Relaxed structures: In0.75Al0.25As0.3125P0.125Sb0.5625/Hg0.3125Mg0.6875Se0.25Te0.75 on MgSe0.1875Te0.8125(110)

Each layer is strained to the substrate's lattice, and an alloy is one quasirandom cell.

Bulk Hg0.3125Mg0.6875Se0.25Te0.75, strained in its (110) plane (5 Hg, 11 Mg, 4 Se and 12 Te atoms), relaxed in r2SCAN+rVV10:
32
Lattice="8.9873 0 0 0 12.71 0 0 0 8.9924" pbc="T T T"
Hg 0 0.082 1.121
Te 6.839 4.738 1.09
Te 2.14 4.79 1.149
Hg 4.496 6.333 1.116
Te 6.732 11.091 1.149
Mg 4.465 12.674 1.121
Te 2.228 11.065 1.152
Mg 8.964 6.545 1.262
Se 0.017 1.497 3.433
Te 4.491 1.487 3.409
Hg 2.187 3.084 3.374
Hg 6.818 3.097 3.389
Se 0.013 8.007 3.408
Te 4.471 8.025 3.413
Mg 6.863 9.474 3.404
Mg 2.109 9.562 3.513
Mg 8.964 6.476 5.501
Mg 0.13 0.079 5.623
Te 2.197 4.82 5.59
Mg 4.519 6.323 5.599
Se 2.177 11.148 5.596
Te 6.806 11.183 5.595
Mg 4.364 12.553 5.636
Te 6.8 4.762 5.667
Mg 2.218 9.671 7.731
Te 4.503 1.54 7.841
Se 8.979 1.524 7.797
Mg 6.886 3.033 7.844
Te 4.468 8.015 7.803
Mg 6.769 9.563 7.838
Hg 2.165 3.155 7.86
Te 0.032 7.968 7.853

A superlattice of the two layers (8 Al, 10 As, 10 Hg, 24 In, 22 Mg, 4 P, 18 Sb, 8 Se and 24 Te atoms), relaxed in r2SCAN:
128
Lattice="8.9873 0 0 0 12.71 0 0 0 35.288" pbc="T T T"
Sb 6.752 11.187 0.88
As 2.195 11.26 0.926
In 0.043 0.101 1.088
As 6.777 4.609 1.058
P 2.224 4.796 1.099
In 4.504 6.093 1.085
In 4.407 12.701 1.134
In 8.984 6.134 1.169
Sb 4.473 8.011 3.126
In 2.206 9.71 3.068
As 8.893 1.804 3.153
In 2.131 3.305 3.187
Al 6.876 3.301 3.152
In 6.765 9.629 3.169
Sb 4.582 1.829 3.261
Sb 0.009 7.935 3.349
In 8.926 0.306 5.396
In 4.543 6.37 5.388
Sb 2.208 11.322 5.399
Sb 6.88 4.754 5.468
Sb 2.112 4.959 5.475
Sb 6.793 11.148 5.534
In 4.556 0.183 5.568
Al 8.937 6.542 5.645
As 8.903 1.814 7.607
P 8.912 7.974 7.586
Sb 4.577 8.064 7.609
Al 6.942 9.418 7.592
In 2.087 9.555 7.613
As 4.587 1.825 7.654
In 2.24 3.225 7.675
Al 6.763 3.173 7.687
In 4.451 0.051 9.644
In 0.003 6.284 9.626
Sb 6.792 11.136 9.625
In 0.028 0.167 9.696
As 6.778 4.667 9.691
P 2.207 4.832 9.682
In 4.479 6.153 9.688
As 2.191 11.282 9.667
As 8.904 1.806 11.813
Al 6.876 3.271 11.761
In 2.125 3.353 11.791
Sb 4.451 7.957 11.847
In 2.222 9.703 11.807
Sb 4.568 1.81 11.878
In 6.75 9.549 11.917
Sb 0.028 7.897 11.979
In 8.92 0.314 14.044
Sb 6.879 4.743 14.066
Sb 2.102 4.94 14.134
In 4.539 6.334 14.118
Sb 2.212 11.36 14.096
In 4.559 0.231 14.233
Sb 6.781 11.187 14.2
Al 8.922 6.535 14.306
As 8.882 1.819 16.238
In 2.286 3.105 16.242
Al 6.732 3.131 16.238
P 8.866 7.983 16.229
In 2.051 9.45 16.172
Al 6.955 9.459 16.232
Sb 4.596 8.119 16.251
As 4.626 1.756 16.388
Hg 8.972 0.191 18.229
Mg 4.539 12.645 18.258
Te 6.811 4.671 18.418
Hg 4.501 6.43 18.383
Mg 8.95 6.555 18.373
Te 6.808 10.956 18.417
Te 2.162 4.788 18.52
Te 2.208 11.075 18.522
Te 4.483 1.343 20.648
Se 0.02 7.905 20.634
Hg 2.165 2.949 20.691
Hg 6.822 2.938 20.715
Mg 6.863 9.353 20.723
Se 0.014 1.356 20.754
Te 4.459 7.955 20.821
Mg 2.104 9.487 20.85
Mg 8.975 6.377 22.737
Te 2.196 4.713 22.887
Se 2.163 11.066 22.929
Te 6.807 11.095 22.875
Mg 4.361 12.45 22.911
Te 6.805 4.668 22.951
Mg 4.512 6.209 22.953
Mg 0.116 12.708 22.959
Mg 2.208 9.568 25.044
Se 8.973 1.439 25.122
Te 4.517 1.46 25.102
Te 0.027 7.86 25.109
Te 4.465 7.924 25.127
Mg 6.769 9.463 25.104
Mg 6.9 2.96 25.157
Hg 2.165 3.067 25.17
Te 6.848 4.652 27.402
Hg 4.499 6.246 27.427
Te 2.242 10.985 27.445
Te 6.716 10.998 27.399
Mg 4.472 12.613 27.379
Hg 8.979 12.684 27.43
Te 2.151 4.686 27.464
Mg 0 6.447 27.525
Te 4.5 1.389 29.69
Se 8.986 1.397 29.742
Hg 2.18 2.967 29.697
Hg 6.815 3.031 29.726
Se 0.018 7.931 29.663
Te 4.476 7.954 29.715
Mg 6.867 9.397 29.655
Mg 2.115 9.487 29.808
Mg 8.984 6.387 31.741
Mg 4.484 6.202 31.844
Mg 0.121 0.009 31.939
Te 2.175 4.708 31.899
Se 2.165 11.053 31.904
Te 6.807 11.08 31.853
Mg 4.358 12.448 31.911
Te 6.801 4.699 32.004
Te 4.466 1.561 34.04
Se 0.043 1.539 34.079
Te 0.059 7.862 34.132
Te 4.412 7.863 34.087
Mg 6.74 9.4 34.051
Mg 2.213 9.682 34.122
Mg 6.895 3.011 34.246
Hg 2.189 3.316 34.4
